Relaxed structures from a DFT study of an O vacancy near the interface of amorphous HfO2 on amorphous In3GaZn2O8

They can include metastable forms and reference structures, such as a clean host or a free molecule. Learned potentials proposed many of the starting structures, and made any amorphous part.

A periodic cell (Ga20Hf80In60O319Zn40, charge +2), relaxed in HSE06:
519
Lattice="11 11 0 -11 11 0 0 0 26.6804" pbc="T T T"
In -9.225 9.233 0.239
In 1.812 9.181 0.19
O 4.41 5.848 0.279
O 4.417 16.674 0.351
O -5.973 11.014 0.533
O 4.81 11.162 0.531
O 3.684 8.336 0.616
Ga 0.855 4.062 0.736
O -7.484 8.246 0.711
Ga 0.874 15.088 0.751
In -1.361 1.807 0.946
O -0.507 5.353 0.891
In -1.369 12.865 0.948
O -0.479 16.421 0.93
O 0.6 7.659 0.992
O 6.877 9.45 1.114
Zn -5.896 12.877 1.112
Zn 4.992 12.986 1.092
O 0.433 18.798 1.114
O -3.567 9.663 1.479
O -3.941 16.392 1.464
O -3.936 5.457 1.578
O -2.019 7.409 1.589
Zn -3.998 7.556 1.567
O -2.106 18.437 1.69
Zn 6.984 7.493 1.754
In -1.354 9.458 1.779
O 0.736 10.142 1.82
In -1.159 20.348 1.773
O 0.626 2.571 1.907
O 1.991 5.049 1.933
O -10.204 10.216 1.902
In 1.898 11.925 1.867
In -9.04 11.955 1.924
O 0.619 13.587 1.896
In -6.146 9.543 1.993
In 4.804 9.606 1.964
Zn 7.152 11.342 2.044
O 1.961 16.087 1.959
In 3.713 6.526 2.065
In 3.713 17.513 2.1
Zn -3.756 11.427 2.301
In -2.032 5.249 2.38
Ga 0.804 6.447 2.385
O 9.117 11.235 2.366
O -7.398 13.162 2.443
O 3.533 13.195 2.414
O 6.462 13.335 2.39
In -2.064 16.274 2.383
Ga 0.775 17.48 2.424
O -1.739 11.433 2.485
O -4.511 13.313 2.505
Zn -5.004 15.155 2.475
Zn 5.996 15.184 2.492
O -1.811 3.143 2.764
O -5.622 7.666 2.794
O 5.342 7.673 2.8
O -1.806 14.217 2.77
O 3.087 10.454 2.938
O -7.848 10.433 2.954
O 2.186 7.396 3.2
O 2.169 18.385 3.249
Zn 3.056 3.834 3.267
Zn 3.032 14.844 3.29
O 4.634 5.058 3.429
O 5.808 10.784 3.471
O 4.625 16.052 3.468
O -0.437 5.987 3.641
O -5.201 10.74 3.557
In 1.526 9.256 3.691
O -0.471 16.994 3.666
In 1.601 20.268 3.746
Zn 4.207 11.895 3.827
O -0.715 9.121 3.876
Zn -6.757 11.877 3.877
Zn 7.718 13.376 3.914
O -0.656 20.101 3.903
In 0.03 3.309 4.012
Zn -3.211 13.449 3.994
In 0.024 14.331 4.013
O 0.642 1.236 4.296
O -3.029 5.64 4.258
O 0.667 12.274 4.312
O -3.082 16.643 4.251
In -1.058 11.125 4.55
In 9.925 11.087 4.515
O 1.87 3.986 4.743
In -5.232 6.609 4.692
In 5.741 6.603 4.689
In -1.736 7.397 4.66
O 7.29 8.147 4.716
In -1.749 18.404 4.663
O -3.704 8.119 4.829
O 1.853 15.013 4.763
O 8.016 11.674 4.917
O -2.984 11.697 4.958
In -4.361 9.947 5.334
In 6.626 9.96 5.273
O -7.551 12.302 5.523
O 3.478 12.332 5.496
O -1.163 3.668 5.64
O 7.078 14.087 5.638
O -1.19 14.68 5.634
O 3.813 6.904 5.676
O 1.831 9.284 5.734
O -3.932 14.116 5.697
O 3.832 17.917 5.698
Ga -2.876 4.634 5.842
O -9.147 9.3 5.792
Ga -2.897 15.668 5.864
In 2.596 5.247 6.226
In 2.604 16.267 6.239
O -4.662 5.505 6.338
O -6.255 9.71 6.331
O 4.73 9.712 6.255
In -9.488 12.065 6.268
In 1.536 12.108 6.261
O -4.661 16.558 6.356
O -1.093 7.907 6.547
Ga 3.339 8.473 6.51
O -0.345 11.017 6.541
O 10.624 11.004 6.531
Ga -7.638 8.469 6.563
O -1.132 18.918 6.555
Ga -6.746 11.402 6.933
Ga 4.265 11.402 6.896
In 7.629 12.423 6.935
Zn -5.482 14.603 6.895
Zn 5.521 14.594 6.86
Zn 0.317 9.156 6.989
In -3.382 12.435 6.978
Zn 0.293 20.148 6.993
O -3.559 10.367 7.21
O 7.415 10.357 7.17
O -5.441 12.579 7.403
O 5.572 12.573 7.382
O 3.849 4.279 7.501
O -2.177 5.286 7.451
O 1.021 5.495 7.488
O 3.847 15.258 7.489
O -2.175 16.296 7.463
O 1.019 16.509 7.495
In -0.416 3.951 7.672
In -0.419 14.961 7.67
O 0.845 2.219 7.921
Ga -1.839 7.02 7.934
O -8.269 11.264 7.927
O 2.744 11.262 7.889
O 0.86 13.242 7.919
Ga -1.862 18.03 7.952
O -1.924 2.298 8.062
O -1.91 13.312 8.07
Zn -4.609 6.032 8.166
O 2.814 8.111 8.241
Zn -4.66 17.066 8.184
O 2.835 19.093 8.288
In -0.696 11.572 8.574
In 10.296 11.563 8.577
O -3.451 7.541 8.727
O 7.528 7.558 8.739
O -4.668 15.095 8.811
O 6.342 15.067 8.796
O 0.477 9.757 8.872
O 0.473 20.748 8.873
Zn 1.476 6.713 8.979
Zn 1.464 17.71 8.999
In -3.964 9.643 9.088
In 7.033 9.672 9.075
O -0.583 7.009 9.287
O -0.603 18.017 9.299
Zn -5.575 12.329 9.43
Zn 5.423 12.325 9.402
Zn -8.872 12.919 9.366
Zn 2.124 12.94 9.373
In -8.4 9.779 9.543
In 2.618 9.786 9.525
In 4.311 15.46 9.536
In 4.3 4.464 9.558
O -5.969 10.394 9.571
O 5.019 10.389 9.557
In -2.975 3.345 9.74
O -1.968 10.042 9.738
O 9.035 10.033 9.73
O 7.292 12.231 9.712
O -3.704 12.279 9.716
In -2.977 14.374 9.749
O -0.962 4.222 9.79
O -5.722 6.402 9.815
O 5.255 6.425 9.836
O -0.963 15.238 9.797
O -7.022 13.454 9.893
O 3.988 13.454 9.887
O 2.652 5.649 10.256
Ga -0.499 8.794 10.262
O 2.664 16.645 10.257
Ga -0.508 19.791 10.273
O -0.583 1.184 10.527
O -0.575 12.197 10.522
O 1.327 8.028 10.722
O 2.313 11.448 10.736
O 1.309 19.014 10.728
Ga -1.198 5.895 10.774
O -8.693 11.441 10.754
Ga -1.207 16.903 10.792
In -3.996 7.038 10.981
In 6.996 7.062 10.979
In 3.756 7.184 11.136
In 3.784 18.179 11.101
O 1.642 2.956 11.197
O -2.988 5.258 11.157
O -4.367 9.05 11.156
O 6.656 9.086 11.161
In -2.483 11.592 11.243
O 1.647 13.964 11.191
O -3.001 16.273 11.165
O -1.837 7.656 11.319
In 8.51 11.571 11.253
O -1.847 18.66 11.343
O -7.433 9.136 11.526
O 3.578 9.153 11.531
Ga -5.843 10.123 11.528
Ga 5.166 10.133 11.525
In -0.398 3.019 11.578
In -0.392 14.03 11.578
O -2.494 2.697 11.758
Zn 0.756 11.383 11.849
O -2.487 13.712 11.77
Zn -10.253 11.375 11.86
In -7.455 12.915 11.933
In 3.567 12.915 11.925
O 4.034 4.065 12.114
In 2.022 4.778 12.115
O -0.207 9.687 12.087
O 4.034 15.057 12.122
In 2.029 15.782 12.118
O -0.206 20.678 12.099
O -0.133 5.226 12.171
O -5.588 11.883 12.212
O 5.427 11.876 12.223
O -0.132 16.232 12.181
O -5.609 6.74 12.533
O 5.4 6.755 12.544
In 1.297 8.315 12.794
In 1.309 19.305 12.798
Zn -2.954 4.205 12.895
Zn -2.957 15.213 12.907
O -2.961 10.702 13.009
In -1.9 8.801 13.069
O 8.078 10.722 13.053
In -1.886 19.795 13.102
O -0.189 1.515 13.166
O 2.585 6.596 13.18
O -0.177 12.526 13.158
O 2.583 17.589 13.207
Ga 4.967 5.101 13.268
Ga 4.973 16.091 13.272
O -8.402 12.007 13.579
O 2.612 12.012 13.562
O -5.818 9.861 13.661
O 5.2 9.861 13.682
O -4.61 15.115 13.806
O 6.394 15.09 13.793
O -0.326 7.489 13.865
O -0.313 18.488 13.882
O 1.217 3.935 13.965
Zn -5.149 8.053 13.959
Zn 5.861 8.051 13.975
O 1.23 14.944 13.964
O -3.288 7.756 14.093
O 7.723 7.794 14.165
Hf -4.654 11.423 14.188
Hf 6.365 11.402 14.227
Zn -7.642 10.365 14.338
Zn 3.369 10.372 14.326
O -1.817 4.605 14.42
Hf -0.043 5.581 14.375
O -1.826 15.618 14.435
Hf -0.039 16.578 14.388
Hf 1.165 2.038 14.692
O 2.217 8.775 14.662
Zn 9.757 11.738 14.69
Zn -1.223 11.766 14.691
Hf 1.191 13.04 14.682
O 2.211 19.77 14.679
O 4.305 5.306 15.004
O 4.328 16.299 15.015
O -5.797 12.939 15.085
O 5.215 12.924 15.091
Hf 3.123 6.998 15.343
Hf 3.125 17.978 15.34
O -10.542 10.956 15.423
O 0.473 10.976 15.391
O 8.078 11.392 15.445
O -2.939 11.48 15.37
Zn -2.715 6.726 15.552
Zn -2.726 17.716 15.598
O -0.589 2.447 15.676
O -6.127 7.983 15.656
O 4.883 7.976 15.671
O -0.554 13.476 15.671
O 1.469 5.928 15.83
Hf -5.188 14.917 15.771
Hf 5.834 14.883 15.762
O 1.468 16.928 15.855
O -5.152 10.771 16.168
O 5.841 10.769 16.198
O -8.554 13.396 16.234
O 2.458 13.41 16.23
O -1.008 5.955 16.267
O -7.906 10.734 16.305
O 3.095 10.746 16.281
O -1.008 16.959 16.277
Hf -1.768 3.884 16.445
O -3.998 5.413 16.378
O -3.528 13.827 16.39
O 7.489 13.779 16.403
O -4.08 16.469 16.419
Hf -1.76 14.877 16.452
Hf -9.639 9.739 16.668
Hf 1.354 9.755 16.657
Hf -6.664 12.23 16.826
Hf 4.333 12.225 16.842
O -3.376 7.926 17.062
O 7.65 7.914 17.14
Hf -5.197 8.94 17.179
Hf 5.796 8.932 17.2
O 2.486 7.841 17.281
Hf -3.23 11.93 17.297
O -6.339 14.392 17.342
O 4.692 14.389 17.339
O 2.489 18.84 17.298
O -0.216 8.3 17.372
Hf 7.779 11.904 17.352
O -0.248 19.292 17.474
O 0.115 4.114 17.613
Hf 0.627 6.428 17.646
O 0.102 15.141 17.636
O -1.55 10.694 17.66
Hf 0.611 17.417 17.676
O 9.462 10.659 17.79
Hf 1.997 3.329 17.91
Hf 1.979 14.32 17.913
O -1.777 13.097 18.239
O -2.399 15.679 18.247
O -1.765 2.066 18.314
O -2.384 4.64 18.255
Hf -3.927 6.026 18.338
Hf -1.971 8.811 18.331
O -5.064 12.271 18.308
O 5.934 12.273 18.343
O -5.71 7.378 18.392
O 5.281 7.393 18.429
Hf -3.958 17.024 18.393
Hf -2.01 19.786 18.413
O -6.51 9.881 18.529
O 4.464 9.893 18.5
O -3.787 10.021 18.497
O 7.186 10.011 18.516
O -9.735 10.638 18.5
O 1.259 10.681 18.466
O 2.167 5.199 18.697
O -7.652 12.893 18.67
O 3.34 12.907 18.665
O 2.15 16.187 18.725
O 0.876 2.133 19.124
O 0.866 13.133 19.116
Hf -0.549 11.576 19.221
Hf -0.501 0.609 19.255
Hf -7.406 8.117 19.31
Hf 3.575 8.148 19.349
O 5.953 15.844 19.335
Hf -5.766 13.981 19.435
Hf 5.232 14.023 19.442
O -5.068 15.816 19.356
Hf -0.963 3.684 19.459
O -0.337 5.869 19.52
O -2.659 7.181 19.495
Hf -0.989 14.695 19.451
O -0.372 16.906 19.558
O -2.754 18.219 19.646
O 1.465 7.726 19.738
O 1.473 18.701 19.732
O -1.011 9.489 19.994
Hf -5.074 10.683 20.022
Hf 5.842 10.717 20.008
Hf -8.46 11.636 20.054
Hf 2.456 11.687 20.057
O -1.19 20.456 20.271
O -4.17 13.461 20.507
Hf 1.517 5.793 20.624
O 3.598 6.569 20.64
O 6.78 13.493 20.561
Hf 1.496 16.767 20.645
O -8.207 9.683 20.718
O 2.695 9.721 20.718
O -6.457 12.024 20.705
O 4.468 12.052 20.711
O -1.205 12.954 20.703
O 3.606 17.601 20.656
O -1.156 1.922 20.812
O -2.261 4.465 20.806
O -2.29 15.53 20.78
O -5.834 9.024 20.916
O 5.063 9.049 20.892
O 0.537 3.981 21.004
O -10.316 11.153 20.967
O 0.603 11.19 20.99
O 0.461 14.994 21.031
Hf -1.717 6.333 21.139
O -6.696 14.666 21.15
O 4.221 14.71 21.107
Hf 0.686 9.088 21.18
Hf -1.731 17.363 21.217
Hf 0.832 20.052 21.2
O 7.35 10.762 21.26
O -3.625 10.688 21.355
O -8.647 12.883 21.685
O 2.243 12.937 21.678
O 0.085 6.971 21.892
O 0.104 17.967 21.915
Hf -3.54 14.493 22.004
Hf 0.414 2.156 22.062
O -2.949 7.629 22.091
Hf 8.629 9.641 22.13
Hf 0.278 13.146 22.074
Hf 7.455 14.484 22.077
Hf 4.367 5.472 22.191
Hf 4.382 16.482 22.169
O -4.608 5.22 22.356
O -4.594 16.244 22.382
O -2.934 18.775 22.376
O 2.246 5.623 22.523
O 2.254 16.627 22.528
Hf -6.996 9.106 22.57
Hf 3.891 9.148 22.559
Hf -2.773 9.556 22.644
Hf -6.822 13.122 22.648
Hf 4.081 13.152 22.608
O 1.957 8.547 22.791
O -0.768 9.423 22.8
O 2.076 19.486 22.782
O -0.453 20.424 22.779
O -2.202 5.346 23.135
O -6.745 11.005 23.113
O 4.18 11.043 23.09
O -2.189 16.403 23.117
O 4.801 7.354 23.22
O -6.107 7.353 23.282
O -4.804 13.366 23.28
O 6.031 13.46 23.283
O -2.123 13.646 23.293
O -2.433 2.666 23.635
O 4.01 4.024 23.615
O 3.975 15.084 23.601
O 0.552 0.692 23.716
Hf -3.78 6.635 23.746
O 0.579 11.705 23.71
O 0.3 3.226 23.791
Hf 1.325 6.862 23.791
O 0.4 14.275 23.804
Hf 1.389 17.849 23.824
Hf -3.826 17.563 23.867
O 8.551 10.31 24.087
O -3.735 8.694 24.233
O -2.384 10.932 24.248
O -7.811 12.784 24.524
O 3.155 12.838 24.511
Hf -1.35 4.205 24.647
Hf -1.296 15.227 24.555
Hf -0.482 10.277 24.693
Hf -3.461 12.711 24.699
Hf -0.499 21.186 24.678
O 3.727 9.215 24.818
O -0.075 5.907 24.906
O -7.221 9.179 24.86
O -0.055 16.92 24.909
O -5.237 5.764 24.996
O 2.864 6.359 24.981
O -4.858 11.209 24.962
O 6.114 11.247 24.954
Hf 7.043 13.129 25.041
O -5.292 16.662 24.962
O 2.856 17.284 25.058
Hf 1.141 1.879 25.249
O 6.496 8.242 25.152
O 0.59 8.517 25.205
Hf 4.074 11.151 25.237
Hf 1.145 12.944 25.242
O 0.611 19.495 25.241
Hf -6.865 11.109 25.251
O -2.608 6.373 25.482
Hf 4.532 7.404 25.475
O -2.951 14.512 25.531
O -2.583 17.258 25.51
Hf 3.884 4.354 25.576
Hf -6.476 7.388 25.61
Hf 3.917 15.321 25.556
O -2.92 3.678 25.893
Hf 7.374 9.936 25.862
Hf -3.691 9.886 26.062
O 5.376 13.95 26.091
O -0.177 0.533 26.182
O -0.374 3.077 26.215
O 2.165 3.535 26.219
O -1.675 9.183 26.222
O -0.217 11.651 26.169
O -0.38 14.196 26.215
O 2.226 14.512 26.286
O -1.681 20.137 26.285
Zn -4.031 5.175 26.395
Hf -0.921 7.141 26.365
O 2.285 11.269 26.415
O -5.733 14.198 26.421
Zn -4.236 15.69 26.367
Hf -0.95 18.078 26.363
O -8.623 11.29 26.489
O -4.891 8.255 26.552
O 7.931 11.94 26.61
O -3.062 11.966 26.657
